Relaxed structures: R-3c Al6Ge5(11-20) on R-3m YOF(0001)

1 cell of Al6Ge5(11-20) on 6 of YOF(0001), with [1-10-1] along [1-210]; the film is strained by −0.5% and −2.3% in the plane and +1.2% along its normal. The learned potential PET-MAD placed the film on the substrate, for up to three pairs of terminations. DFT then relaxed up to 6 Å on each side of the interface, with the rest of the substrate held and the rest of the film rigid, and the same atoms of each slab alone.

The interface (48 Al, 36 F, 40 Ge, 36 O and 36 Y atoms), relaxed in r2SCAN+rVV10:
196
Lattice="-7.5721 0 0 1.893 -9.8364 0 0 0 56" pbc="T T F"
F -3.784 -8.74 7.456
F 0.003 -8.74 7.456
F -5.676 -5.461 7.456
F -1.891 -5.461 7.456
F -3.784 -2.182 7.456
F 0.003 -2.182 7.456
Y -5.679 -7.651 8.518
Y -1.893 -7.651 8.518
Y -3.786 -4.372 8.518
Y 0 -4.372 8.518
Y -5.679 -1.093 8.518
Y -1.893 -1.093 8.518
O -3.784 -6.558 9.089
O 0.002 -6.558 9.089
O -5.677 -3.279 9.089
O -1.891 -3.279 9.089
O -7.571 0 9.089
O -3.785 0 9.089
O -5.678 -7.65 10.774
O -1.893 -7.65 10.774
O -3.785 -4.371 10.774
O 0.001 -4.371 10.774
O -5.678 -1.092 10.774
O -1.893 -1.092 10.774
Y -3.787 -6.557 11.337
Y -0.001 -6.557 11.337
Y -5.68 -3.278 11.337
Y -1.894 -3.278 11.337
Y -3.787 0 11.337
Y -0.001 0 11.337
F -3.786 -8.743 12.396
F 0 -8.743 12.396
F -5.679 -5.465 12.396
F -1.893 -5.465 12.396
F -3.786 -2.186 12.396
F 0 -2.186 12.396
F -3.786 -6.558 13.753
F 0 -6.558 13.753
F -5.679 -3.279 13.753
F -1.893 -3.279 13.753
F -3.786 0 13.753
F 0 0 13.753
Y -3.786 -8.743 14.799
Y 0 -8.743 14.799
Y -5.679 -5.465 14.799
Y -1.893 -5.465 14.799
Y -3.786 -2.186 14.799
Y 0 -2.186 14.799
O -5.679 -7.651 15.355
O -1.893 -7.651 15.355
O -3.786 -4.372 15.355
O 0 -4.372 15.355
O -5.679 -1.093 15.355
O -1.893 -1.093 15.355
O -3.786 -8.743 17.072
O 0 -8.743 17.072
O -5.679 -5.465 17.072
O -1.893 -5.465 17.072
O -3.786 -2.186 17.072
O 0 -2.186 17.072
Y -5.679 -7.651 17.627
Y -1.893 -7.651 17.627
Y -3.786 -4.372 17.627
Y 0 -4.372 17.627
Y -5.679 -1.093 17.627
Y -1.893 -1.093 17.627
F -3.786 -6.558 18.673
F 0 -6.558 18.673
F -5.679 -3.279 18.673
F -1.893 -3.279 18.673
F -3.786 0 18.673
F 0 0 18.673
F -5.673 -7.665 20.035
F -1.909 -7.647 20.041
F -3.775 -4.387 20.018
F -0.029 -4.375 20.048
F -5.664 -1.104 20.026
F -1.893 -1.086 20.044
Y -5.672 -3.284 21.026
Y 1.887 -9.833 21.104
Y -3.81 -6.61 21.092
Y -0.031 -6.52 21.085
Y -1.874 -3.29 21.126
Y -3.778 -0.03 21.061
O -0.002 -8.69 21.621
O -5.674 -5.478 21.594
O -3.758 -2.239 21.633
O 0.003 -2.161 21.635
O -3.778 -8.807 21.665
O -1.964 -5.472 21.697
O -5.707 -3.305 23.223
O -3.709 -0.08 23.279
O 1.816 -9.828 23.432
O -3.92 -6.678 23.4
O 0.007 -6.455 23.361
O -1.797 -3.255 23.481
Y -0.068 -8.676 23.836
Y -5.672 -5.439 23.846
Y -3.822 -2.263 23.892
Y 0.103 -2.181 23.937
Y -3.697 -8.87 23.983
Y -2.033 -5.527 23.996
F -1.869 -7.682 24.696
F -3.891 -4.37 24.789
F -5.62 -1.187 24.791
F 0.796 -4.137 25.406
F 1.261 -7.815 25.476
F -3.118 -0.977 25.712
Ge -1.729 -5.21 26.966
Al -5.848 -8.63 27.061
Ge -3.426 -8.495 27.139
Ge -0.4 -1.451 27.094
Al 0.41 -3.926 27.185
Al -3.537 -0.422 27.366
Al -2.157 -3.067 28.008
Al -3.505 -6.323 28.364
Al -6.035 -0.614 28.536
Ge -5.361 -4.632 28.77
Ge 0.8 -7.423 29.004
Ge -4.329 -2.398 28.967
Al -0.963 -5.724 29.29
Ge -0.579 -9.4 29.356
Al -0.794 -1.289 29.67
Ge -0.972 -3.566 30.725
Al -2.38 -9.113 30.939
Al -5.223 -7.584 30.903
Ge -2.912 -6.606 30.931
Ge -6.497 -0.271 31.083
Al -6.236 -4.684 31.185
Al -3.213 -2.232 31.233
Al -2.531 -4.66 32.449
Al -6.995 -2.264 32.447
Ge 0.767 -6.655 32.741
Ge -2.726 -0.274 32.754
Al 1.486 -9.156 32.926
Al -1.549 -7.611 32.931
Ge -4.764 -3.463 33.006
Al -4.94 -5.634 34.267
Al -4.59 -1.298 34.276
Ge -0.356 -2.395 34.746
Ge -4.443 -9.449 34.763
Ge -3.192 -7.314 34.769
Ge -1.6 -4.533 34.752
Al 0.149 -6.213 35.242
Al -2.105 -0.719 35.251
Ge -0.031 -8.381 36.506
Al -3.241 -4.249 36.592
Al -6.287 -2.683 36.584
Ge -5.568 -5.183 36.765
Ge -3.962 -1.746 36.775
Al -5.377 -9.571 37.065
Al -2.256 -7.189 37.07
Al -1.585 -9.578 38.226
Al -6.048 -7.183 38.224
Ge -1.779 -5.192 38.532
Ge -0.179 -1.737 38.518
Al 0.539 -4.237 38.704
Al -2.496 -2.693 38.709
Ge -3.818 -8.382 38.783
Al -5.886 -0.716 40.044
Al -3.643 -6.216 40.053
Ge -0.654 -9.451 40.53
Ge 0.59 -7.313 40.523
Ge -5.39 -4.531 40.541
Ge -4.139 -2.396 40.546
Al -1.159 -5.637 41.028
Al -0.798 -1.294 41.02
Ge -0.978 -3.463 42.283
Al -2.295 -9.167 42.369
Al -5.34 -7.601 42.362
Ge -6.514 -0.265 42.542
Ge -3.016 -6.664 42.552
Al -6.324 -4.652 42.843
Al -3.203 -2.271 42.847
Al -2.492 -4.705 44.077
Al -7.033 -2.216 44.078
Ge 0.824 -6.623 44.313
Ge -2.795 -0.309 44.33
Al 1.399 -9.153 44.44
Ge -4.764 -3.464 44.419
Al -1.479 -7.618 44.455
Al -4.76 -5.425 45.966
Al -4.782 -1.523 45.991
Ge -4.445 -9.43 46.198
Ge -3.199 -7.344 46.22
Ge -1.481 -4.606 46.42
Ge -0.484 -2.32 46.418
Al 0.431 -6.254 46.825
Al -2.405 -0.68 46.841
Ge -0.03 -8.38 48.134
Al -1.94 -6.853 48.327
Al -0.023 -0.095 48.302
Ge -5.644 -4.804 48.394
Al -3.171 -4.593 48.36
Al -6.361 -2.349 48.366
Ge -3.894 -2.137 48.414

The strained slab of R-3c Al6Ge5(11-20) alone (48 Al and 40 Ge atoms), relaxed in r2SCAN+rVV10:
88
Lattice="-7.5721 0 0 1.893 -9.8364 0 0 0 35.84" pbc="T T F"
Ge -1.729 -5.273 7.106
Ge -0.563 -1.476 7.194
Ge -3.465 -8.592 7.314
Al -5.87 -8.816 7.472
Al -2.579 -3.057 7.701
Al -3.531 -0.473 7.721
Al 0.16 -3.8 7.879
Al -3.525 -6.375 8.574
Al -6.085 -0.719 8.844
Ge -5.424 -4.746 9.129
Ge 0.638 -7.5 9.3
Ge -4.395 -2.503 9.355
Al -1.113 -5.74 9.586
Ge -0.66 -9.512 9.782
Al -0.923 -1.504 9.813
Ge -0.947 -3.671 11.098
Al -5.318 -7.664 11.174
Ge -2.99 -6.707 11.247
Al -2.501 -9.237 11.323
Ge -6.657 -0.383 11.343
Al -6.233 -4.769 11.563
Al -3.174 -2.329 11.569
Al -2.555 -4.749 12.79
Al -7.019 -2.354 12.788
Ge 0.743 -6.744 13.082
Ge -2.749 -0.363 13.096
Al 1.462 -9.245 13.268
Al -1.573 -7.701 13.273
Ge -4.788 -3.553 13.347
Al -4.964 -5.723 14.609
Al -4.613 -1.387 14.618
Ge -4.467 -9.539 15.105
Ge -3.216 -7.404 15.11
Ge -1.624 -4.622 15.094
Ge -0.38 -2.484 15.088
Al 0.125 -6.302 15.584
Al -2.129 -0.808 15.593
Ge -0.055 -8.471 16.848
Al -3.265 -4.338 16.934
Al -6.31 -2.772 16.926
Ge -5.591 -5.272 17.107
Ge -3.986 -1.836 17.116
Al -5.401 -9.66 17.407
Al -2.28 -7.279 17.412
Al -1.609 -9.667 18.568
Al -6.072 -7.272 18.566
Ge -1.803 -5.281 18.874
Ge -0.203 -1.826 18.86
Al 0.516 -4.327 19.046
Ge -3.841 -8.471 19.125
Al -2.519 -2.782 19.051
Al -3.667 -6.306 20.395
Al -5.91 -0.805 20.386
Ge -0.677 -9.54 20.872
Ge 0.566 -7.402 20.865
Ge -5.413 -4.621 20.883
Ge -4.162 -2.486 20.888
Al -1.183 -5.726 21.37
Al -0.821 -1.384 21.361
Ge -1.002 -3.553 22.625
Al -2.318 -9.256 22.711
Al -5.364 -7.691 22.704
Ge -3.039 -6.754 22.894
Ge -6.538 -0.354 22.884
Al -6.347 -4.742 23.185
Al -3.227 -2.36 23.189
Al -2.516 -4.794 24.419
Al -7.057 -2.306 24.419
Ge 0.801 -6.712 24.655
Ge -2.818 -0.398 24.672
Al 1.375 -9.242 24.782
Al -1.503 -7.707 24.797
Ge -4.788 -3.554 24.761
Al -4.784 -5.515 26.308
Al -4.806 -1.613 26.332
Ge -4.469 -9.52 26.54
Ge -3.223 -7.433 26.561
Ge -1.505 -4.695 26.762
Ge -0.507 -2.41 26.76
Al 0.407 -6.343 27.167
Al -2.429 -0.77 27.183
Ge -0.053 -8.47 28.476
Al -0.047 -0.185 28.644
Al -1.964 -6.942 28.669
Ge -5.667 -4.893 28.736
Al -3.195 -4.682 28.702
Al -6.385 -2.439 28.707
Ge -3.917 -2.227 28.756

The strained slab of R-3c Al6Ge5(11-20) alone (48 Al and 40 Ge atoms), relaxed in r2SCAN+rVV10:
88
Lattice="-7.5721 0 0 1.893 -9.8364 0 0 0 38.4" pbc="T T F"
Ge -2.843 -8.416 7.482
Ge -5.348 -1.038 8.087
Al -5.126 -7.714 8.272
Ge -1.545 -3.305 8.872
Al -3.954 -2.97 8.862
Ge -5.031 -5.36 9.175
Al -0.026 -1.332 9.242
Al -1.752 -9.472 9.553
Ge 0.676 -8.918 9.557
Al -2.999 -6.993 9.941
Al 0.298 -4.453 10.063
Al 1.162 -6.882 11.039
Al -3.328 -4.347 11.127
Ge -3.225 -8.921 11.55
Ge -6.726 -2.48 11.475
Al -4.371 -1.607 11.48
Ge -1.238 -5.845 11.582
Al -7.463 -0.014 11.603
Al -1.03 -3.597 12.894
Al -1.352 -7.895 12.988
Ge 0.376 -9.589 13.426
Ge -5.604 -6.807 13.408
Ge -4.36 -4.669 13.415
Ge -2.768 -1.887 13.431
Al -3.855 -8.483 13.913
Al -6.109 -2.989 13.905
Al 0.327 -6.519 15.247
Ge -5.928 -0.82 15.168
Al -2.719 -4.953 15.254
Ge -1.998 -7.455 15.437
Ge -0.392 -4.019 15.427
Al 1.31 -9.467 15.728
Al -3.704 -2.012 15.732
Al -2.482 -9.46 16.888
Al 0.088 -2.019 16.886
Ge -5.78 -7.465 17.18
Ge -4.181 -4.01 17.194
Al -3.464 -6.509 17.371
Al -6.499 -4.964 17.366
Ge -2.142 -0.82 17.445
Al -0.073 -8.486 18.707
Al -2.317 -2.986 18.716
Ge -3.413 -9.587 19.192
Ge -1.821 -6.805 19.208
Ge -0.57 -4.67 19.203
Ge -6.55 -1.889 19.185
Al -5.162 -7.907 19.682
Al -4.801 -3.565 19.691
Ge -4.982 -5.739 20.945
Al -0.62 -1.601 21.024
Al -3.665 -0.035 21.032
Ge 0.554 -8.937 21.205
Ge -2.944 -2.537 21.214
Al -2.757 -6.931 21.509
Al 0.364 -4.549 21.505
Al 1.035 -6.937 22.663
Al -3.428 -4.542 22.666
Ge -3.234 -8.928 22.972
Ge -6.727 -2.547 22.958
Al -4.411 -1.59 23.148
Al -7.446 -0.046 23.143
Ge -1.196 -5.738 23.223
Al -1.37 -7.904 24.493
Al -1.02 -3.568 24.484
Ge 0.376 -9.589 24.98
Ge -5.604 -6.807 24.963
Ge -4.36 -4.669 24.97
Ge -2.768 -1.887 24.986
Al -3.892 -8.532 25.536
Al -6.099 -2.985 25.475
Al -2.781 -4.836 26.838
Al 0.464 -6.55 26.868
Ge -0.393 -4.091 26.892
Ge -6.063 -0.887 26.931
Ge -1.956 -7.322 26.95
Al -3.694 -1.917 27.328
Al 1.189 -9.467 27.365
Al -2.728 -9.227 28.419
Al -0.156 -2.216 28.549
Ge -5.497 -7.476 28.751
Ge -4.31 -3.941 28.759
Al -3.275 -6.326 29.038
Al 0.927 -4.984 29.043
Ge -2.377 -0.595 29.125
Al -0.274 -7.906 29.449
Al -2.447 -2.944 30.044
Ge -1.294 -5.909 30.528
Ge -0.171 -3.622 30.99
